Relaxed structures: R-3m Pt2Te3(0001) on Pbcn Mo2C(101)

6 cells of Pt2Te3(0001) on 2 of Mo2C(101), with [10-10] along [10-1]; the film is strained by +1.1% and +0.4% in the plane and −0.9% along its normal. The learned potential PET-MAD placed the film on the substrate, for up to three pairs of terminations. DFT then relaxed up to 6 Å on each side of the interface, with the rest of the substrate held and the rest of the film rigid, and the same atoms of each slab alone.

The interface (28 C, 56 Mo, 24 Pt and 36 Te atoms), relaxed in r2SCAN+rVV10:
144
Lattice="0 7.0287 0 -12.0925 0 0 0 0 43.2" pbc="T T F"
C -8.188 1.471 7.613
C -2.142 1.471 7.613
Mo -6.776 2.897 7.783
Mo -0.73 2.897 7.783
C -6.728 4.933 7.822
C -0.682 4.933 7.822
Mo -6.812 6.962 8.157
Mo -0.766 6.962 8.157
Mo -9.61 0.191 8.298
Mo -3.564 0.191 8.298
Mo -8.371 4.948 9.223
Mo -2.325 4.948 9.223
Mo -11.341 4.888 9.349
Mo -5.294 4.888 9.349
C -9.844 3.489 9.422
C -3.797 3.489 9.422
C -11.332 6.982 9.514
C -5.286 6.982 9.514
Mo -11.36 2.062 9.732
Mo -8.353 2.062 9.729
Mo -5.314 2.062 9.732
Mo -2.307 2.062 9.729
Mo -9.819 6.817 10.966
Mo -6.808 6.837 10.998
Mo -3.772 6.817 10.966
Mo -0.761 6.837 10.998
C -6.804 1.879 11.235
C -0.757 1.879 11.235
C -8.315 5.366 11.248
C -2.269 5.366 11.248
Mo -6.748 3.959 11.501
Mo -0.702 3.959 11.501
Mo -9.8 3.913 11.573
Mo -3.753 3.913 11.573
Mo -11.356 1.71 12.734
Mo -8.333 1.744 12.697
Mo -5.31 1.71 12.734
Mo -2.286 1.744 12.697
C -9.809 0.278 12.995
C -3.763 0.278 12.995
C -11.353 3.792 12.995
C -5.307 3.792 12.995
Mo -8.333 5.84 13.293
Mo -2.286 5.84 13.293
Mo -11.356 5.874 13.256
Mo -5.31 5.874 13.256
Mo -9.81 3.657 14.448
Mo -3.759 3.664 14.434
Mo -6.773 3.617 14.474
Mo -0.723 3.619 14.49
C -8.319 2.186 14.733
C -2.288 2.181 14.712
C -6.783 5.72 14.742
C -0.746 5.718 14.734
Mo -6.756 0.778 15.04
Mo -0.724 0.773 15.02
Mo -9.817 0.746 15.055
Mo -3.776 0.722 15.074
Mo -11.367 5.563 16.218
Mo -8.333 5.591 16.2
Mo -2.288 5.59 16.192
Mo -5.353 5.539 16.262
C -11.325 0.644 16.521
C -9.858 4.137 16.508
C -3.81 4.125 16.475
C -5.261 0.597 16.576
Mo -2.309 2.669 16.737
Mo -11.453 2.747 16.816
Mo -8.338 2.701 16.778
Mo -5.385 2.698 16.792
Mo -0.859 0.466 17.834
Mo -9.683 0.439 17.866
Mo -6.841 0.409 17.932
Mo -3.697 0.441 18.005
C -6.775 2.483 18.327
C -0.799 2.504 18.316
C -2.29 5.982 18.318
Mo -6.746 4.563 18.365
C -8.28 5.951 18.363
Mo -3.709 4.511 18.465
Mo -9.814 4.642 18.508
Mo -0.726 4.617 18.458
Mo -8.509 2.272 19.33
Mo -2.525 2.469 19.42
Te -11.313 6.719 19.917
Te -5.309 4.085 20.803
Te -7.341 0.322 20.931
Te -3.361 0.303 20.905
Te -9.495 3.954 21.201
Te -1.128 4.008 21.175
Pt -7.306 2.711 22.305
Pt -3.348 2.731 22.314
Pt -5.32 6.27 22.426
Pt -11.376 2.763 22.546
Pt -9.306 6.255 22.493
Pt -1.35 6.263 22.48
Te -9.375 1.542 23.73
Te -5.332 1.564 23.729
Te -1.295 1.558 23.713
Te -7.228 4.987 23.818
Te -3.395 5.003 23.831
Te -11.381 5.367 23.903
Te -11.37 0.366 26.304
Te -7.339 0.366 26.304
Te -3.308 0.366 26.304
Te -9.354 3.88 26.304
Te -5.324 3.88 26.304
Te -1.293 3.88 26.304
Pt -11.37 2.703 27.491
Pt -7.339 2.703 27.491
Pt -3.308 2.703 27.491
Pt -9.354 6.217 27.491
Pt -5.324 6.217 27.491
Pt -1.293 6.217 27.491
Pt -9.354 1.528 28.948
Pt -5.324 1.528 28.948
Pt -1.293 1.528 28.948
Pt -11.37 5.042 28.948
Pt -7.339 5.042 28.948
Pt -3.308 5.042 28.948
Te -11.37 0.351 30.134
Te -7.339 0.351 30.134
Te -3.308 0.351 30.134
Te -9.354 3.865 30.134
Te -5.324 3.865 30.134
Te -1.293 3.865 30.134
Te -11.381 2.69 32.815
Te -7.35 2.69 32.815
Te -3.319 2.69 32.815
Te -9.366 6.204 32.815
Te -5.335 6.204 32.815
Te -1.304 6.204 32.815
Pt -9.364 1.515 34.175
Pt -5.334 1.515 34.175
Pt -1.303 1.515 34.175
Pt -11.38 5.029 34.175
Pt -7.349 5.029 34.175
Pt -3.318 5.029 34.175
Te -11.38 0.338 35.553
Te -7.349 0.338 35.553
Te -3.319 0.338 35.553
Te -9.365 3.852 35.553
Te -5.334 3.852 35.553
Te -1.303 3.852 35.553

The strained slab of R-3m Pt2Te3(0001) alone (24 Pt and 36 Te atoms), relaxed in r2SCAN+rVV10:
60
Lattice="0 7.0287 0 -12.0925 0 0 0 0 28" pbc="T T F"
Te -11.376 0.451 6.695
Te -7.345 0.451 6.696
Te -3.314 0.451 6.695
Te -9.36 3.965 6.695
Te -5.33 3.965 6.695
Te -1.299 3.965 6.695
Pt -11.376 2.786 8.065
Pt -7.345 2.786 8.065
Pt -3.314 2.786 8.065
Pt -9.36 6.301 8.065
Pt -5.33 6.301 8.065
Pt -1.299 6.301 8.065
Te -9.36 1.612 9.417
Te -5.33 1.612 9.417
Te -1.299 1.612 9.417
Te -11.376 5.126 9.417
Te -7.345 5.126 9.417
Te -3.314 5.126 9.417
Te -11.369 0.41 12.085
Te -7.338 0.41 12.085
Te -3.308 0.41 12.085
Te -9.354 3.925 12.085
Te -5.323 3.925 12.085
Te -1.292 3.925 12.085
Pt -11.369 2.748 13.271
Pt -7.338 2.748 13.271
Pt -3.308 2.748 13.271
Pt -9.354 6.262 13.271
Pt -5.323 6.262 13.271
Pt -1.292 6.262 13.271
Pt -9.354 1.573 14.729
Pt -5.323 1.573 14.729
Pt -1.292 1.573 14.729
Pt -11.369 5.087 14.729
Pt -7.338 5.087 14.729
Pt -3.308 5.087 14.729
Te -11.369 0.396 15.915
Te -7.338 0.396 15.915
Te -3.308 0.396 15.915
Te -9.354 3.91 15.915
Te -5.323 3.91 15.915
Te -1.292 3.91 15.915
Te -11.38 2.735 18.596
Te -7.349 2.735 18.596
Te -3.319 2.735 18.596
Te -9.365 6.249 18.596
Te -5.334 6.249 18.596
Te -1.303 6.249 18.596
Pt -9.364 1.56 19.956
Pt -5.333 1.56 19.956
Pt -1.302 1.56 19.956
Pt -11.379 5.074 19.956
Pt -7.348 5.074 19.956
Pt -3.318 5.074 19.956
Te -11.38 0.383 21.334
Te -7.349 0.383 21.334
Te -3.318 0.383 21.334
Te -9.364 3.897 21.334
Te -5.333 3.897 21.334
Te -1.303 3.897 21.334

The interface (28 C, 56 Mo, 24 Pt and 36 Te atoms), relaxed in r2SCAN+rVV10:
144
Lattice="0 7.0287 0 -12.0925 0 0 0 0 40.96" pbc="T T F"
C -8.216 1.522 6.587
C -2.17 1.522 6.587
Mo -9.82 2.809 6.732
Mo -3.774 2.809 6.732
Mo -6.723 2.997 6.808
Mo -0.677 2.997 6.808
C -6.76 5.011 6.861
C -0.714 5.011 6.861
Mo -6.91 0.011 7.25
Mo -0.863 0.011 7.25
Mo -9.688 0.204 7.372
Mo -3.642 0.204 7.372
Mo -8.36 4.959 8.273
Mo -2.313 4.959 8.273
Mo -11.366 4.918 8.389
Mo -5.319 4.918 8.389
C -9.825 3.468 8.605
C -3.778 3.468 8.605
C -11.366 6.984 8.608
C -5.32 6.984 8.608
Mo -11.399 2.04 8.845
Mo -5.353 2.04 8.845
Mo -8.299 1.981 8.881
Mo -2.253 1.981 8.881
Mo -9.813 6.823 10.064
Mo -6.807 6.833 10.101
Mo -3.767 6.823 10.064
Mo -0.76 6.833 10.101
C -8.326 5.369 10.331
C -2.28 5.369 10.331
C -6.796 1.877 10.378
C -0.75 1.877 10.378
Mo -6.775 3.964 10.626
Mo -0.728 3.964 10.626
Mo -9.811 3.92 10.653
Mo -3.765 3.92 10.653
Mo -11.356 1.71 11.839
Mo -8.333 1.744 11.802
Mo -5.31 1.71 11.839
Mo -2.286 1.744 11.802
C -9.809 0.278 12.1
C -3.763 0.278 12.1
C -11.353 3.792 12.1
C -5.307 3.792 12.1
Mo -8.333 5.84 12.397
Mo -2.286 5.84 12.397
Mo -11.356 5.874 12.36
Mo -5.31 5.874 12.36
Mo -9.797 3.676 13.54
Mo -6.78 3.621 13.568
Mo -0.734 3.609 13.563
Mo -3.766 3.663 13.573
C -6.784 5.713 13.843
C -0.754 5.705 13.828
C -8.318 2.198 13.879
C -2.301 2.198 13.905
Mo -9.829 0.755 14.138
Mo -6.766 0.763 14.107
Mo -0.748 0.762 14.091
Mo -3.788 0.728 14.16
Mo -11.359 5.558 15.279
Mo -8.327 5.592 15.297
Mo -2.286 5.585 15.281
Mo -5.356 5.534 15.381
C -11.376 0.607 15.591
C -9.831 4.128 15.607
C -3.8 4.119 15.627
C -5.334 0.584 15.66
Mo -11.38 2.688 15.814
Mo -8.374 2.629 15.915
Mo -5.345 2.674 15.86
Mo -2.361 2.598 15.957
Mo -9.704 0.422 16.849
Mo -3.711 0.383 16.967
Mo -0.83 0.525 16.96
Mo -6.875 0.52 17.078
C -0.694 2.532 17.305
C -6.809 2.51 17.378
Mo -6.776 4.492 17.437
Mo -0.709 4.558 17.424
C -8.238 6.01 17.446
C -2.232 6.003 17.39
Mo -9.804 4.761 17.521
Mo -3.686 4.611 17.577
Te -11.294 6.714 19.024
Te -3.341 0.5 19.798
Te -5.31 3.913 19.779
Te -7.244 0.418 19.877
Te -9.345 3.783 19.985
Te -1.291 3.855 19.977
Pt -9.277 1.483 21.233
Pt -1.332 1.54 21.218
Pt -5.303 1.627 21.232
Pt -7.306 5.093 21.223
Pt -3.31 5.15 21.169
Pt -11.348 4.96 21.322
Te -1.256 6.28 22.529
Te -11.347 2.491 22.563
Te -9.357 6.237 22.571
Te -5.291 6.321 22.565
Te -7.238 2.812 22.69
Te -3.381 2.859 22.661
Te -11.347 0.456 25.143
Te -7.316 0.456 25.143
Te -3.285 0.456 25.143
Te -9.331 3.971 25.143
Te -5.301 3.971 25.143
Te -1.27 3.971 25.143
Pt -9.331 1.634 26.329
Pt -5.301 1.634 26.329
Pt -1.27 1.634 26.329
Pt -11.347 5.148 26.329
Pt -7.316 5.148 26.329
Pt -3.285 5.148 26.329
Pt -11.347 2.808 27.787
Pt -7.316 2.808 27.787
Pt -3.285 2.808 27.787
Pt -9.331 6.323 27.787
Pt -5.301 6.323 27.787
Pt -1.27 6.323 27.787
Te -11.347 0.471 28.973
Te -7.316 0.471 28.973
Te -3.285 0.471 28.973
Te -9.331 3.986 28.973
Te -5.301 3.986 28.973
Te -1.27 3.986 28.973
Te -9.342 1.647 31.654
Te -5.312 1.647 31.654
Te -1.281 1.647 31.654
Te -11.358 5.161 31.654
Te -7.327 5.161 31.654
Te -3.296 5.161 31.654
Pt -11.357 2.821 33.014
Pt -7.326 2.821 33.014
Pt -3.295 2.821 33.014
Pt -9.341 6.336 33.014
Pt -5.311 6.336 33.014
Pt -1.28 6.336 33.014
Te -11.357 0.484 34.392
Te -7.326 0.484 34.392
Te -3.296 0.484 34.392
Te -9.342 3.999 34.392
Te -5.311 3.999 34.392
Te -1.28 3.999 34.392

The interface (28 C, 56 Mo, 24 Pt and 36 Te atoms), relaxed in r2SCAN+rVV10:
144
Lattice="0 7.0287 0 -12.0925 0 0 0 0 43.2" pbc="T T F"
Mo -8.6 5.167 7.464
Mo -2.553 5.167 7.464
C -8.291 1.568 8.255
C -2.245 1.568 8.255
Mo -9.748 3.003 8.269
Mo -3.702 3.003 8.269
C -6.758 5.082 8.273
C -0.711 5.082 8.273
Mo -6.744 2.973 8.355
Mo -0.698 2.973 8.355
Mo -9.68 0.102 8.825
Mo -6.907 0.078 8.839
Mo -3.634 0.102 8.825
Mo -0.861 0.078 8.839
Mo -11.423 4.881 9.853
Mo -8.302 4.874 9.939
Mo -5.377 4.881 9.853
Mo -2.255 4.874 9.939
C -11.327 6.957 10.14
C -5.281 6.957 10.14
C -9.861 3.448 10.229
C -3.815 3.448 10.229
Mo -11.432 2.024 10.408
Mo -5.386 2.024 10.408
Mo -8.334 1.977 10.492
Mo -2.287 1.977 10.492
Mo -9.813 6.833 11.628
Mo -3.767 6.833 11.628
Mo -6.774 6.814 11.653
Mo -0.728 6.814 11.653
C -6.797 1.864 11.951
C -0.75 1.864 11.951
C -8.326 5.397 11.966
C -2.28 5.397 11.966
Mo -9.808 3.93 12.248
Mo -3.762 3.93 12.248
Mo -6.789 3.953 12.218
Mo -0.743 3.953 12.218
Mo -11.356 1.71 13.424
Mo -8.333 1.744 13.387
Mo -5.31 1.71 13.424
Mo -2.286 1.744 13.387
C -9.809 0.278 13.684
C -3.763 0.278 13.684
C -11.353 3.792 13.684
C -5.307 3.792 13.684
Mo -2.272 5.84 13.999
Mo -11.351 5.874 13.976
Mo -8.316 5.859 13.989
Mo -5.307 5.87 13.969
Mo -9.797 3.657 15.136
Mo -3.713 3.675 15.105
Mo -6.765 3.621 15.174
Mo -0.706 3.617 15.178
C -8.33 2.19 15.455
C -2.254 2.19 15.466
C -6.804 5.693 15.464
C -0.742 5.706 15.479
Mo -9.849 0.74 15.724
Mo -3.779 0.75 15.725
Mo -6.778 0.755 15.695
Mo -0.696 0.778 15.707
Mo -8.421 5.538 16.898
Mo -5.238 5.53 16.877
Mo -2.286 5.534 16.948
Mo -11.36 5.507 16.951
C -5.27 0.582 17.201
C -3.779 4.104 17.237
C -11.316 0.576 17.251
Mo -5.301 2.705 17.325
C -9.859 4.085 17.26
Mo -11.406 2.715 17.415
Mo -8.416 2.608 17.477
Mo -2.368 2.624 17.483
Mo -9.649 0.443 18.532
Mo -3.65 0.441 18.528
Mo -6.738 0.594 18.608
Mo -0.747 0.579 18.613
Mo -6.864 4.607 18.742
C -6.742 2.597 18.829
C -0.756 2.593 18.918
C -8.214 6.146 18.912
C -2.263 6.149 18.987
Mo -0.882 4.592 19.107
Te -5.026 0.643 20.944
Te -2.941 4.19 21.091
Te -11.004 4.28 21.142
Te -9.107 0.828 21.227
Te -0.869 0.762 21.294
Te -7.054 4.308 21.379
Pt -2.937 1.944 22.518
Pt -4.973 5.449 22.517
Pt -0.946 5.435 22.52
Pt -11.046 1.996 22.628
Pt -7.012 1.952 22.561
Pt -9.041 5.523 22.616
Te -4.948 3.084 23.887
Te -2.972 6.627 23.862
Te -6.971 6.676 23.941
Te -9.065 3.164 24.013
Te -0.959 3.158 23.962
Te -11.065 6.653 23.964
Te -9.028 0.816 26.507
Te -4.997 0.816 26.507
Te -0.966 0.816 26.507
Te -11.043 4.33 26.507
Te -7.012 4.33 26.507
Te -2.982 4.33 26.507
Pt -11.043 1.993 27.693
Pt -7.013 1.993 27.693
Pt -2.982 1.993 27.693
Pt -9.028 5.507 27.693
Pt -4.997 5.507 27.693
Pt -0.966 5.507 27.693
Pt -9.028 3.168 29.15
Pt -4.997 3.168 29.15
Pt -0.966 3.168 29.15
Pt -11.043 6.682 29.15
Pt -7.012 6.682 29.15
Pt -2.982 6.682 29.15
Te -9.028 0.831 30.337
Te -4.997 0.831 30.337
Te -0.966 0.831 30.337
Te -11.043 4.345 30.337
Te -7.012 4.345 30.337
Te -2.982 4.345 30.337
Te -11.054 2.006 33.018
Te -7.024 2.006 33.018
Te -2.993 2.006 33.018
Te -9.039 5.52 33.018
Te -5.008 5.52 33.018
Te -0.977 5.52 33.018
Pt -9.038 3.18 34.378
Pt -5.007 3.18 34.378
Pt -0.976 3.18 34.378
Pt -11.053 6.695 34.378
Pt -7.022 6.695 34.378
Pt -2.992 6.695 34.378
Te -9.038 0.844 35.755
Te -5.008 0.844 35.755
Te -0.977 0.844 35.755
Te -11.054 4.358 35.755
Te -7.023 4.358 35.755
Te -2.992 4.358 35.755
